Relaxed point defects in Sr2CaMoO6 (P21/c)

Each is one defect in a periodic cell, named by the atoms that it adds and removes. Nearby atoms may have rearranged, and its site needn't be the most stable one. Unless it was free, the lattice is the bulk crystal's, which may come from another functional.

One interstitial Ru atom (Ca8Mo8O48RuSr16, charge +2), loosely relaxed in r2SCAN:
81
Lattice="-11.4985 0 -0.0012 -5.7213 5.8695 8.1758 5.7213 5.8695 -8.1758" pbc="T T T"
Sr -2.829 5.402 -6.115
Sr 2.726 5.605 -6.146
O -0.403 6.001 -5.957
O -5.775 6.778 -5.953
O -4.776 4.357 -4.611
O 1.096 4.263 -4.509
O 1.586 6.888 -4.37
O -3.887 6.955 -4.446
Mo -5.703 6.025 -4.184
Ca -8.622 2.958 -4.078
O -7.232 4.875 -4.066
Mo 0.008 5.825 -4.08
Ca 2.726 8.812 -4.045
Ca -2.651 8.864 -3.99
O -1.549 4.739 -3.832
O -6.886 7.466 -3.75
O -0.915 7.405 -3.599
O -5.21 5.954 -2.383
Sr -5.783 3.346 -2.152
O 0.481 5.512 -2.231
Sr -8.606 6.16 -2.191
Sr -5.672 8.916 -2.163
Sr -2.716 6.147 -2.055
Sr -0.054 3.044 -2.044
O -9.059 2.75 -1.861
O -3.377 2.774 -1.95
O -9.198 8.658 -1.874
Sr -0.087 9.184 -1.904
O -3.157 8.76 -1.819
O -7.666 4.568 -0.483
O -7.126 7.682 -0.487
O -6.919 1.929 -0.356
O -7.548 10.315 -0.396
O -1.306 7.644 -0.273
O -1.456 1.897 -0.238
O -1.884 4.495 -0.194
Mo -8.48 2.901 -0.085
Mo -3.052 2.944 -0.091
Ca -5.817 5.915 -0.076
Mo -8.622 8.761 -0.061
O -1.73 10.386 -0.118
O -4.629 4.014 -0.029
Ca -11.436 5.806 -0.044
Mo -2.851 8.803 0.044
Ca -11.446 0.142 0.104
O -4.001 7.269 0.246
O -9.358 1.11 0.317
O -3.971 1.307 0.264
O -9.685 7.182 0.331
O -10.16 9.906 0.28
O -4.343 9.935 0.374
O -10.237 3.684 0.483
O -3.058 3.184 1.845
O -8.168 8.817 1.804
O -7.989 3.232 1.872
Sr -11.416 8.506 1.893
O -2.419 8.712 1.901
Ru -9.814 2.267 2.009
Sr -5.568 2.678 2.02
Sr -3.022 5.837 1.962
Sr -5.702 8.583 2.044
Sr -12.212 3.408 2.063
Sr -8.634 5.617 2.059
O -11.938 5.937 2.243
O -6.059 6.002 2.207
O -10.302 3.901 3.476
O -9.97 6.888 3.735
O -4.132 6.948 3.869
O -4.806 4.295 3.963
Ca -8.65 8.783 4.027
Mo -11.525 5.93 4.132
Mo -5.757 5.927 4.096
O -12.964 4.675 4.314
O -6.774 7.542 4.324
O -7.341 4.945 4.424
O -12.535 7.368 4.572
O -10.897 5.491 5.831
O -5.417 5.946 6.029
Sr -14.434 5.989 6.122
Sr -8.484 6.094 6.249
Ca -11.489 5.823 8.107

One interstitial Ru atom (Ca8Mo8O48RuSr16, charge +4, atomic moments summing to 1.9 μB), loosely relaxed in r2SCAN:
81
Lattice="-11.4985 0 -0.0012 -5.7213 5.8695 8.1758 5.7213 5.8695 -8.1758" pbc="T T T"
Sr -2.78 5.314 -6.057
Sr 2.673 5.587 -6.119
O -0.395 6.004 -5.943
O -5.728 6.816 -5.902
O -4.777 4.375 -4.624
O 1.087 4.253 -4.523
O -3.82 6.953 -4.407
O 1.582 6.888 -4.339
O -7.248 4.839 -4.055
Mo 0.01 5.796 -4.065
Mo -5.753 5.983 -4.138
O -1.551 4.706 -3.823
O -6.887 7.445 -3.747
O -0.91 7.356 -3.537
O -5.2 5.917 -2.392
Sr -5.654 3.297 -2.246
O 0.491 5.465 -2.216
Sr -8.65 6.245 -2.218
Sr -2.697 6.153 -2.065
Sr -5.65 8.918 -2.13
O -3.263 2.691 -1.951
Sr -0.251 3.056 -2.021
O -9.143 8.764 -1.885
O -9.261 2.622 -1.805
O -3.024 8.957 -1.825
Sr -0.05 9.109 -1.812
O -7.696 4.577 -0.58
O -7.136 7.654 -0.506
O -6.981 1.952 -0.442
O -7.509 10.298 -0.33
Mo -8.464 2.974 -0.225
O -1.885 4.468 -0.215
O -1.345 7.597 -0.238
O -1.474 1.876 -0.085
Mo -3.08 2.924 -0.083
O -4.657 3.973 -0.116
Ca -5.81 5.898 -0.105
Mo -8.605 8.751 -0.051
Ca -11.449 5.782 -0.027
O -4.038 7.299 0.079
Mo -2.856 8.8 0.06
O -1.652 10.327 0.107
Ca -11.441 0.145 0.157
O -4.006 1.315 0.294
O -9.722 7.199 0.255
O -10.116 9.936 0.288
O -4.326 9.97 0.329
O -9.343 1.175 0.544
O -10.174 3.648 0.563
O -8.039 3.123 1.813
O -3.128 3.273 1.849
O -8.172 8.732 1.806
Sr -3.057 5.907 1.872
Sr -11.474 8.552 1.864
O -2.56 8.578 1.935
Sr -5.578 2.662 2.018
Sr -12.293 3.404 2.016
Sr -5.702 8.582 2.001
Sr -8.649 5.666 2.058
Ru -9.841 2.227 2.154
O -5.972 5.949 2.169
O -11.987 5.915 2.282
O -10.259 3.643 3.37
O -10.114 6.961 3.685
O -4.075 6.737 3.96
Ca -8.619 8.696 4.017
Ca -3.057 2.986 4.108
O -5.047 4.152 4.052
Mo -5.794 5.895 4.091
Ca -2.953 8.759 4.136
Ca -8.197 3.027 4.201
Mo -11.648 6.023 4.178
O -6.635 7.609 4.21
O -12.924 4.636 4.342
O -7.543 5.147 4.264
O -12.669 7.39 4.689
O -10.881 5.506 5.786
O -5.594 5.877 6.055
Sr -14.547 5.839 6.181
Sr -8.458 5.934 6.389
Ca -11.51 5.841 8.103

One interstitial Ru atom (Ca8Mo8O48RuSr16), loosely relaxed in r2SCAN:
81
Lattice="-11.4985 0 -0.0012 -5.7213 5.8695 8.1758 5.7213 5.8695 -8.1758" pbc="T T T"
Sr -2.99 5.578 -6.152
Sr 2.767 5.601 -6.178
O -6.252 5.72 -5.964
O -0.57 6.117 -5.914
O 1.024 4.336 -4.583
O -4.642 4.264 -4.479
O -4.239 6.908 -4.446
O 1.532 6.996 -4.446
Ca -2.832 2.986 -4.084
Ca 2.822 2.986 -4.086
Mo -5.742 5.77 -4.065
Mo 0.005 5.888 -4.112
Ca -2.874 8.76 -4.035
O -6.768 7.379 -3.77
O -7.299 4.73 -3.7
O -1.511 4.775 -3.718
O -1.054 7.455 -3.672
O -5.252 5.575 -2.251
O 0.521 5.715 -2.275
Sr -5.749 2.96 -2.105
Sr -2.834 6.098 -2.068
Sr 0.032 9.008 -2.073
Sr -0.141 3.172 -2.021
Sr -8.542 6.134 -2.043
Sr -5.852 9.154 -2.027
O -3.277 2.725 -1.884
O -3.445 8.536 -1.852
O -8.965 8.687 -1.897
O -9.148 2.886 -1.798
O -1.846 10.345 -0.491
O -1.856 4.489 -0.411
O -1.329 7.74 -0.372
O -7.586 10.422 -0.369
O -1.348 1.765 -0.308
O -7.688 4.608 -0.259
O -7.049 7.682 -0.277
Ca -5.705 5.823 -0.062
Ca -0.02 5.927 -0.093
Mo -2.885 8.793 -0.059
Ca -0.007 11.651 -0.076
O -7.115 2.01 -0.043
Mo -2.902 2.915 -0.024
Mo -8.698 3.006 0.02
Mo -8.61 8.84 -0.039
Ca -5.791 0.052 0.06
O -9.689 7.286 0.242
O -4.449 9.927 0.226
O -9.679 1.324 0.347
O -10.411 4.013 0.306
O -4.453 3.964 0.262
O -10.137 9.887 0.346
O -3.956 1.358 0.382
O -3.895 7.193 0.377
O -2.431 3.066 1.823
O -8.087 8.875 1.838
O -2.5 8.979 1.812
Sr -11.627 2.231 1.875
O -8.679 3.364 1.951
Sr -8.291 6.262 2.037
Sr -5.562 8.503 1.976
Sr -5.707 2.78 2.082
Sr -2.9 5.618 2.083
O -11.905 5.972 2.129
Sr -11.51 8.602 2.079
O -5.918 5.895 2.205
Ru -10.394 4.56 2.326
O -4.562 4.258 3.743
O -4.144 6.983 3.841
O -9.993 7.184 3.787
Ca -14.267 2.921 4.054
Mo -5.643 5.817 4.118
Mo -11.457 5.924 4.065
O -10.121 4.526 4.339
O -6.806 7.346 4.332
O -12.642 7.513 4.271
O -7.13 4.682 4.435
O -12.957 4.758 4.412
O -5.142 5.681 5.942
Sr -8.699 6.043 6.012
O -11.249 6.126 6.048
Sr -14.206 6.174 6.066

One interstitial Ru atom (Ca8Mo8O48RuSr16, charge +1, atomic moments summing to 1 μB), loosely relaxed in r2SCAN:
81
Lattice="-11.4985 0 -0.0012 -5.7213 5.8695 8.1758 5.7213 5.8695 -8.1758" pbc="T T T"
Ca -0.059 5.911 -8.11
Sr 2.762 5.594 -6.171
Sr -2.983 5.564 -6.134
O -6.248 5.695 -5.961
O -0.565 6.121 -5.916
O 1.028 4.338 -4.576
O -4.665 4.226 -4.453
O -4.241 6.895 -4.447
O 1.528 6.994 -4.428
Ca -2.837 2.965 -4.093
Ca 2.815 3 -4.072
Mo -5.744 5.755 -4.064
Mo -0.004 5.882 -4.107
Ca -2.87 8.755 -4.043
O -6.77 7.376 -3.792
O -7.302 4.733 -3.681
O -1.524 4.765 -3.739
O -1.061 7.447 -3.67
O 0.502 5.701 -2.269
O -5.251 5.59 -2.25
Sr -5.723 3.007 -2.079
Sr -8.564 6.139 -2.053
Sr -2.832 6.109 -2.08
Sr 0.027 9.012 -2.076
Sr -0.155 3.171 -2.015
Sr -5.842 9.119 -2.023
O -3.272 2.688 -1.895
O -3.43 8.566 -1.862
O -8.958 8.698 -1.899
O -9.151 2.91 -1.768
O -1.837 10.349 -0.473
O -1.879 4.486 -0.421
O -1.328 7.751 -0.371
O -7.575 10.426 -0.379
O -1.352 1.763 -0.295
O -7.059 7.672 -0.271
O -7.725 4.625 -0.232
O -7.1 2.012 -0.054
Ca -5.696 5.829 -0.069
Ca -0.048 5.933 -0.092
Mo -2.885 8.797 -0.06
Ca -0.01 11.658 -0.065
Mo -2.907 2.909 -0.03
Mo -8.656 2.986 0.03
Mo -8.612 8.85 -0.046
O -4.476 3.946 0.229
O -9.707 7.306 0.248
O -4.446 9.932 0.219
O -3.898 7.198 0.348
O -10.121 9.913 0.344
O -9.676 1.36 0.362
O -3.957 1.353 0.389
O -10.462 4.02 0.364
O -2.449 3.081 1.821
O -8.081 8.88 1.832
O -2.514 8.962 1.82
Sr -11.662 2.199 1.902
O -8.652 3.362 1.943
Sr -8.22 6.287 1.973
Sr -5.548 8.524 1.978
Sr -11.514 8.619 2.034
Sr -5.658 2.767 2.104
Sr -2.925 5.625 2.062
O -5.865 5.908 2.201
O -11.913 5.985 2.151
Ru -10.358 4.565 2.284
O -9.975 7.096 3.728
O -4.551 4.264 3.764
O -4.12 6.977 3.879
Ca -14.27 2.915 4.052
Mo -5.637 5.821 4.12
Mo -11.49 5.982 4.112
O -10.181 4.485 4.263
O -6.805 7.34 4.317
O -12.624 7.534 4.313
O -7.127 4.681 4.414
O -12.925 4.762 4.387
O -5.167 5.69 5.953
Sr -8.671 6.019 6.022
O -11.23 6.147 6.043
Sr -14.246 6.151 6.068

One interstitial Ru atom (Ca8Mo8O48RuSr16, charge +3, atomic moments summing to 1 μB), loosely relaxed in r2SCAN:
81
Lattice="-11.4985 0 -0.0012 -5.7213 5.8695 8.1758 5.7213 5.8695 -8.1758" pbc="T T T"
Sr -2.818 5.382 -6.064
Sr 2.698 5.596 -6.11
O -0.411 6.001 -5.942
O -5.714 6.802 -5.922
O -4.781 4.356 -4.617
O 1.083 4.253 -4.518
O -3.887 6.948 -4.353
O 1.571 6.888 -4.345
Ca 2.804 2.911 -4.053
O -7.242 4.837 -4.062
Mo 0.001 5.805 -4.067
Mo -5.721 5.994 -4.138
Ca -2.566 8.869 -3.991
O -1.555 4.709 -3.814
O -6.901 7.433 -3.767
O -0.928 7.362 -3.55
O -5.228 5.91 -2.367
Sr -5.709 3.316 -2.196
O 0.487 5.482 -2.217
Sr -8.633 6.201 -2.2
Sr -5.643 8.909 -2.182
Sr -2.714 6.149 -2.053
Sr -0.2 3.061 -2.031
O -3.311 2.694 -1.948
O -9.174 8.714 -1.88
O -9.204 2.675 -1.839
O -3.047 8.937 -1.814
Sr -0.074 9.128 -1.844
O -7.702 4.55 -0.525
O -7.133 7.668 -0.508
O -6.937 1.956 -0.426
O -7.525 10.302 -0.364
O -1.337 7.607 -0.251
Mo -8.49 2.9 -0.177
O -1.879 4.469 -0.219
O -1.468 1.875 -0.136
Mo -3.067 2.923 -0.084
O -4.634 3.998 -0.084
Ca -5.835 5.897 -0.09
Mo -8.611 8.757 -0.053
Ca -11.443 5.789 -0.028
Ca -11.43 0.15 0.142
O -4.036 7.291 0.104
Mo -2.86 8.801 0.061
O -1.669 10.344 0.079
O -3.995 1.308 0.3
O -9.702 7.187 0.301
O -10.136 9.922 0.276
O -9.313 1.133 0.41
O -4.329 9.963 0.364
O -10.212 3.649 0.545
O -8.029 3.107 1.843
O -8.171 8.789 1.804
O -3.099 3.243 1.85
Sr -3.058 5.891 1.887
Sr -11.464 8.542 1.867
O -2.526 8.579 1.928
Sr -5.577 2.667 2.012
Sr -12.256 3.422 2.049
Sr -5.717 8.585 2.017
Ru -9.854 2.24 2.117
Sr -8.661 5.593 2.063
O -5.99 5.962 2.177
O -11.994 5.931 2.272
O -10.287 3.729 3.443
O -10.069 6.918 3.684
O -4.09 6.79 3.941
O -4.978 4.186 4.03
Ca -8.638 8.715 4.018
Ca -3.039 2.966 4.117
Mo -5.79 5.899 4.09
Mo -11.613 5.993 4.165
O -6.674 7.593 4.234
O -12.946 4.65 4.342
O -7.493 5.083 4.293
O -12.621 7.386 4.654
O -10.888 5.502 5.805
O -5.564 5.889 6.047
Sr -14.529 5.875 6.159
Sr -8.463 5.956 6.359
Ca -11.511 5.834 8.107

One O vacancy (Ca8Mo8O47Sr16, net moment 1 μB), relaxed in r2SCAN:
79
Lattice="-11.4985 0 -0.0012 -5.7213 5.8695 8.1758 11.4426 0 -16.3515" pbc="T T T"
O 5.312 0.062 -14.142
O -0.413 0.214 -14.114
O 7.278 1.094 -12.607
O 1.511 1.066 -12.389
Mo 5.73 0 -12.268
O 4.653 1.6 -12.023
O -1.119 1.558 -11.844
Sr 5.616 3.137 -10.288
Sr 2.857 0.291 -10.215
Sr -2.847 0.373 -10.227
Sr -0.039 3.192 -10.212
O 2.461 2.867 -10.06
O -3.412 2.914 -10.039
O -1.757 4.517 -8.622
O -1.391 1.838 -8.541
O 4.405 1.883 -8.483
O 3.918 4.551 -8.457
Ca -0.032 0 -8.17
Ca 5.717 0.039 -8.172
Mo 2.843 2.942 -8.163
Mo -2.862 3.017 -8.171
Ca 5.658 5.857 -8.189
O 1.792 1.361 -7.862
O 1.304 4.035 -7.877
O -4.026 1.516 -7.805
O -4.298 4.275 -7.772
O -2.359 3.098 -6.318
O 3.262 3.051 -6.273
Sr -5.725 2.76 -6.184
Sr 0.083 2.718 -6.123
Sr 2.844 5.589 -6.099
O -0.505 0.21 -5.975
O -6.241 0.212 -5.949
Sr -2.898 5.614 -5.943
O 1.546 1.059 -4.412
O -4.245 1.189 -4.439
O -4.715 4.279 -4.446
O 1.042 4.257 -4.353
Mo -5.742 0.034 -4.102
Ca -2.861 2.936 -4.09
Ca -8.651 2.887 -4.008
Mo -5.771 5.86 -4.046
O -7.34 4.757 -3.752
O -1.583 4.807 -3.757
O -1.057 1.564 -3.697
O -6.869 1.516 -3.631
O -5.33 5.65 -2.186
O 0.443 5.823 -2.228
Sr -2.781 0.188 -2.087
Sr -5.679 3.131 -2.051
Sr -0.164 3.268 -2.017
O -3.24 2.724 -1.858
O -9.317 2.378 -1.657
O -1.839 4.55 -0.372
O -6.965 1.924 -0.295
O -7.628 4.585 -0.273
O -1.218 1.905 -0.232
Mo -8.602 2.992 -0.066
Ca -5.729 0.032 -0.042
Mo -2.849 2.934 0.016
O -4.42 4.008 0.291
O -10.204 4.091 0.321
O -3.868 1.347 0.397
O -8.71 2.331 1.678
O -2.424 3.122 1.875
Sr -5.626 2.604 2.007
Sr -2.912 5.633 2.013
Sr -8.718 5.777 2.017
Sr -11.493 2.822 2.089
O -10.337 4.375 3.635
O -4.671 4.293 3.67
Ca -8.637 2.917 4.02
Mo -5.75 5.862 4.046
Ca -2.864 2.926 4.076
O -7.309 4.736 4.248
O -12.939 4.682 4.348
O -5.361 5.637 5.931
O -10.945 5.714 5.913
Sr -14.343 5.862 5.969
